Relaxed surfaces of CuSb2Rb5 (R-3m)

Miller indices refer to the conventional cell with roughly a = 6.1 Å, c = 28.7 Å. A slab's termination, or an adsorbate's site, needn't be the most stable one. Unless it was free, the lattice is the bulk crystal's, which may come from another functional.

A (0001) slab (4 Cu, 20 Rb and 8 Sb atoms), relaxed in r2SCAN+rVV10 with the first 18 atoms held:
32
Lattice="6.1439 0 0 0 10.6416 0 0 0 34.9793" pbc="T T F"
Cu 3.072 1.774 12.72
Cu 0 7.094 12.72
Rb 0 3.547 13.491
Rb 3.072 8.868 13.491
Sb 3.072 1.774 15.198
Sb 0 7.094 15.198
Rb 0 0 16.071
Rb 3.072 5.321 16.071
Rb 0 3.547 17.49
Rb 3.072 8.868 17.49
Rb 3.072 1.774 18.908
Rb 0 7.094 18.908
Sb 0 0 19.781
Sb 3.072 5.321 19.781
Rb 0 3.547 21.489
Rb 3.072 8.868 21.489
Cu 0 0 22.259
Cu 3.072 5.321 22.259
Rb 0 0.173 8.67
Rb 3.072 8.604 9.124
Rb 0 3.95 9.179
Sb 3.072 1.698 10.225
Sb 0 7.349 10.28
Rb 3.072 5.347 11.648
Rb 0 0.007 12.256
Rb 3.072 1.766 22.723
Rb 0 7.068 23.331
Sb 3.072 5.066 24.699
Sb 0 0.076 24.754
Rb 3.072 8.465 25.8
Rb 0 3.812 25.855
Rb 3.072 1.601 26.31

A (10-11) slab (6 Cu, 30 Rb and 12 Sb atoms), relaxed in r2SCAN+rVV10 with the first 22 atoms held:
48
Lattice="10.1778 0 0 3.7089 11.7148 0 0 0 31.5935" pbc="T T F"
Rb 10.691 3.06 12.45
Rb 12.546 8.917 12.45
Rb 6.943 4.246 13.181
Rb 8.798 10.104 13.181
Rb 3.195 5.433 13.912
Rb 5.05 11.29 13.912
Rb 7.655 0.799 14.666
Rb 9.509 6.656 14.666
Sb 4.177 1.9 15.344
Sb 6.032 7.757 15.344
Cu 1.854 2.635 15.797
Cu 3.709 8.493 15.797
Sb 9.709 3.371 16.25
Sb 11.564 9.228 16.25
Rb 6.232 4.472 16.928
Rb 8.086 10.329 16.928
Rb 2.368 5.695 17.681
Rb 4.223 11.552 17.681
Rb 6.943 1.024 18.412
Rb 8.798 6.881 18.412
Rb 3.195 2.211 19.143
Rb 5.05 8.068 19.143
Rb 6.816 7.482 8.415
Rb 1.876 2.644 8.672
Rb 2.999 8.654 8.893
Rb 9.461 10.304 9.212
Rb 7.536 3.725 9.276
Sb 6.03 10.835 10.076
Sb 4.217 5.229 10.167
Cu 12.003 5.846 10.525
Cu 3.765 11.697 10.557
Sb 9.673 6.661 10.829
Sb 7.941 0.687 11.144
Rb 4.447 1.805 11.558
Rb 6.267 7.692 11.846
Rb 11.329 9.293 19.748
Rb 9.439 3.465 20.035
Sb 5.945 4.584 20.45
Sb 7.923 10.324 20.764
Cu 3.653 5.288 21.037
Cu 5.593 11.139 21.069
Sb 9.67 0.041 21.426
Sb 11.565 6.15 21.517
Rb 6.351 1.546 22.317
Rb 8.134 6.681 22.382
Rb 4.419 8.331 22.7
Rb 1.833 2.626 22.921
Rb 10.779 9.503 23.178

A (10-14) slab (3 Cu, 15 Rb and 6 Sb atoms), relaxed in r2SCAN+rVV10:
24
Lattice="6.1439 0 0 0 11.8885 0 0 0 28.2056" pbc="T T F"
Rb 0 8.796 7.645
Sb 3.072 10.691 8.766
Rb 0 0.597 8.903
Cu 3.072 8.526 9.955
Rb 0 5.056 10.244
Rb 3.072 2.477 10.353
Sb 3.072 6.479 11.341
Rb 0 9.205 11.564
Rb 3.072 11.287 12.374
Sb 0 1.964 12.575
Rb 3.072 3.742 13.688
Cu 0 0 14.103
Rb 0 5.944 14.103
Rb 3.072 8.146 14.517
Sb 0 9.924 15.631
Rb 3.072 0.602 15.831
Rb 0 2.684 16.642
Sb 3.072 5.41 16.864
Rb 3.072 9.412 17.853
Rb 0 6.832 17.962
Cu 3.072 3.362 18.25
Rb 0 11.291 19.303
Sb 3.072 1.197 19.44
Rb 0 3.093 20.56

A (10-17) slab (8 Cu, 40 Rb and 16 Sb atoms), relaxed in r2SCAN+rVV10 with the first 30 atoms held:
64
Lattice="12.2879 0 0 -3.072 15.657 0 0 0 28.8676" pbc="T T F"
Sb 0 9.948 12.469
Sb 6.144 9.948 12.469
Rb 3.072 7.502 12.742
Rb 9.216 7.502 12.742
Rb 0 0.771 12.769
Rb 6.144 0.771 12.769
Rb 0 14.157 12.813
Rb 6.144 14.157 12.813
Rb 0 5.156 12.884
Rb 6.144 5.156 12.884
Rb 3.072 11.886 12.857
Rb 9.216 11.886 12.857
Sb 3.072 2.709 13.157
Sb 9.216 2.709 13.157
Cu 0 8.438 14.434
Cu 6.144 8.438 14.434
Sb 3.072 14.167 15.711
Sb 9.216 14.167 15.711
Rb 3.072 4.99 16.01
Rb 9.216 4.99 16.01
Rb 0 11.721 15.984
Rb 6.144 11.721 15.984
Rb 3.072 0.449 16.099
Rb 9.216 0.449 16.099
Rb 0 2.719 16.055
Rb 6.144 2.719 16.055
Rb 3.072 9.375 16.126
Rb 9.216 9.375 16.126
Sb 0 6.928 16.399
Sb 6.144 6.928 16.399
Rb 6.041 13.136 8.335
Cu -0.005 0.098 8.415
Rb 0.077 13.142 8.364
Rb -0.03 3.813 8.839
Rb 6.164 3.864 8.788
Sb 3.073 5.815 9.339
Sb 9.198 5.893 9.38
Rb 0.038 7.676 9.423
Rb 6.086 7.708 9.422
Rb 3.222 1.239 9.744
Rb 9.066 1.205 9.766
Rb 9.213 9.997 9.905
Rb 3.054 10.274 9.894
Sb 3.068 14.265 9.914
Sb 9.194 13.982 10.001
Cu 3.074 4.295 11.266
Cu 9.208 4.313 11.269
Cu 3.07 12.581 17.602
Cu 9.224 12.564 17.599
Sb 9.237 2.895 18.866
Sb 3.076 2.611 18.953
Rb 3.09 6.603 18.973
Rb 9.219 6.88 18.962
Rb 0.15 0.014 19.102
Rb 2.922 15.638 19.124
Rb 0.058 9.169 19.445
Rb 6.106 9.201 19.445
Sb 9.234 10.983 19.487
Sb 3.071 11.062 19.529
Rb 6.174 13.063 20.029
Rb -0.02 13.013 20.08
Cu 9.22 1.121 20.453
Rb 0.103 3.74 20.532
Rb 6.067 3.735 20.504

A (10-17) slab (8 Cu, 40 Rb and 16 Sb atoms), relaxed in r2SCAN+rVV10 with the first 30 atoms held:
64
Lattice="12.2879 0 0 -3.072 15.657 0 0 0 28.8676" pbc="T T F"
Sb 0 9.948 12.469
Sb 6.144 9.948 12.469
Rb 3.072 7.502 12.742
Rb 9.216 7.502 12.742
Rb 0 0.771 12.769
Rb 6.144 0.771 12.769
Rb 0 14.157 12.813
Rb 6.144 14.157 12.813
Rb 0 5.156 12.884
Rb 6.144 5.156 12.884
Rb 3.072 11.886 12.857
Rb 9.216 11.886 12.857
Sb 3.072 2.709 13.157
Sb 9.216 2.709 13.157
Cu 0 8.438 14.434
Cu 6.144 8.438 14.434
Sb 3.072 14.167 15.711
Sb 9.216 14.167 15.711
Rb 3.072 4.99 16.01
Rb 9.216 4.99 16.01
Rb 0 11.721 15.984
Rb 6.144 11.721 15.984
Rb 3.072 0.449 16.099
Rb 9.216 0.449 16.099
Rb 0 2.719 16.055
Rb 6.144 2.719 16.055
Rb 3.072 9.375 16.126
Rb 9.216 9.375 16.126
Sb 0 6.928 16.399
Sb 6.144 6.928 16.399
Rb 0.07 13.246 8.278
Rb 6.069 13.208 8.287
Cu -0.005 0.103 8.41
Rb -0.03 3.828 8.768
Rb 6.174 3.856 8.808
Sb 3.083 5.813 9.343
Sb 9.203 5.9 9.389
Rb 0.049 7.681 9.439
Rb 6.091 7.724 9.421
Rb 3.193 1.253 9.742
Rb 9.097 1.213 9.762
Rb 9.228 10.034 9.894
Rb 3.052 10.331 9.869
Sb 3.073 14.272 9.906
Sb 9.21 13.981 10.006
Cu 3.075 4.297 11.27
Cu 9.212 4.313 11.27
Cu 3.069 12.579 17.598
Cu 9.219 12.564 17.598
Sb 9.222 2.895 18.861
Sb 3.071 2.604 18.962
Rb 3.092 6.546 18.999
Rb 9.204 6.842 18.974
Rb 0.119 0.006 19.105
Rb 2.951 15.623 19.125
Rb 0.053 9.153 19.447
Rb 6.095 9.195 19.429
Sb 9.229 10.976 19.479
Sb 3.06 11.063 19.525
Rb -0.03 13.02 20.06
Rb 6.174 13.048 20.1
Cu 9.221 1.116 20.457
Rb 6.074 3.63 20.59
Rb 0.075 3.668 20.58

A (0001) slab (6 Cu, 30 Rb and 12 Sb atoms), relaxed in r2SCAN+rVV10 with the first 18 atoms held:
48
Lattice="6.1439 0 0 0 10.6416 0 0 0 44.5189" pbc="T T F"
Rb 0 3.547 17.49
Rb 3.072 8.868 17.49
Rb 3.072 1.774 18.908
Rb 0 7.094 18.908
Sb 0 0 19.781
Sb 3.072 5.321 19.781
Rb 0 3.547 21.489
Rb 3.072 8.868 21.489
Cu 0 0 22.259
Cu 3.072 5.321 22.259
Rb 3.072 1.774 23.03
Rb 0 7.094 23.03
Sb 0 0 24.738
Sb 3.072 5.321 24.738
Rb 0 3.547 25.611
Rb 3.072 8.868 25.611
Rb 3.072 1.774 27.029
Rb 0 7.094 27.029
Rb 0 0.279 8.709
Rb 0 4.095 9.127
Rb 3.072 8.711 9.157
Sb 3.072 1.849 10.121
Sb 0 7.47 10.414
Rb 3.072 5.391 11.602
Rb 0 0.144 12.342
Cu 3.072 1.856 12.612
Cu 0 7.179 12.861
Rb 3.072 8.829 13.401
Rb 0 3.695 13.473
Sb 3.072 1.752 15.097
Sb 0 7.118 15.318
Rb 3.072 5.309 16.018
Rb 0 0.016 16.14
Rb 0 10.625 28.379
Rb 3.072 5.332 28.501
Sb 0 3.523 29.201
Sb 3.072 8.89 29.422
Rb 0 6.947 31.046
Rb 3.072 1.813 31.118
Cu 0 3.462 31.658
Cu 3.072 8.785 31.907
Rb 0 10.497 32.177
Rb 3.072 5.251 32.917
Sb 0 3.172 34.105
Sb 3.072 8.792 34.398
Rb 3.072 1.931 35.362
Rb 0 6.546 35.392
Rb 0 10.363 35.81

A (10-11) slab (8 Cu, 40 Rb and 16 Sb atoms), relaxed in r2SCAN+rVV10 with the first 22 atoms held:
64
Lattice="10.1778 0 0 3.7089 11.7148 0 0 0 36.8246" pbc="T T F"
Sb 4.177 1.9 15.344
Sb 6.032 7.757 15.344
Cu 1.854 2.635 15.797
Cu 3.709 8.493 15.797
Sb 9.709 3.371 16.25
Sb 11.564 9.228 16.25
Rb 6.232 4.472 16.928
Rb 8.086 10.329 16.928
Rb 2.368 5.695 17.681
Rb 4.223 11.552 17.681
Rb 6.943 1.024 18.412
Rb 8.798 6.881 18.412
Rb 3.195 2.211 19.143
Rb 5.05 8.068 19.143
Rb 9.509 3.434 19.897
Rb 11.364 9.291 19.897
Sb 6.032 4.535 20.575
Sb 7.886 10.392 20.575
Cu 3.709 5.27 21.028
Cu 5.563 11.128 21.028
Sb 9.709 0.148 21.481
Sb 11.564 6.006 21.481
Rb 6.791 7.482 8.405
Rb 1.9 2.666 8.642
Rb 2.958 8.662 8.953
Rb 9.452 10.324 9.187
Rb 7.53 3.695 9.27
Sb 6.008 10.849 10.052
Sb 4.231 5.224 10.185
Cu 12.015 5.84 10.522
Cu 3.743 11.709 10.556
Sb 9.683 6.668 10.771
Sb 7.922 0.669 11.201
Rb 4.411 1.799 11.557
Rb 6.29 7.705 11.845
Rb 10.647 3.106 12.398
Rb 12.56 8.889 12.546
Rb 8.865 10.149 13.126
Rb 6.902 4.176 13.156
Rb 3.225 5.392 13.92
Rb 5.048 11.327 13.874
Rb 9.509 6.649 14.578
Rb 7.646 0.806 14.757
Rb 8.095 7.1 22.068
Rb 6.232 1.257 22.247
Rb 2.338 2.514 22.905
Rb 4.225 8.294 22.951
Rb 8.839 3.729 23.669
Rb 10.585 9.471 23.699
Rb 6.89 10.731 24.278
Rb 5.094 4.8 24.426
Rb 9.452 0.2 24.979
Rb 11.33 6.106 25.268
Sb 7.819 7.237 25.623
Sb 6.058 1.238 26.054
Cu 3.726 2.066 26.303
Cu 5.529 7.911 26.269
Sb 1.332 2.682 26.64
Sb 3.264 8.771 26.772
Rb 8.211 4.211 27.554
Rb 9.998 9.296 27.638
Rb 6.314 10.959 27.872
Rb 3.664 5.24 28.182
Rb 8.95 0.423 28.419
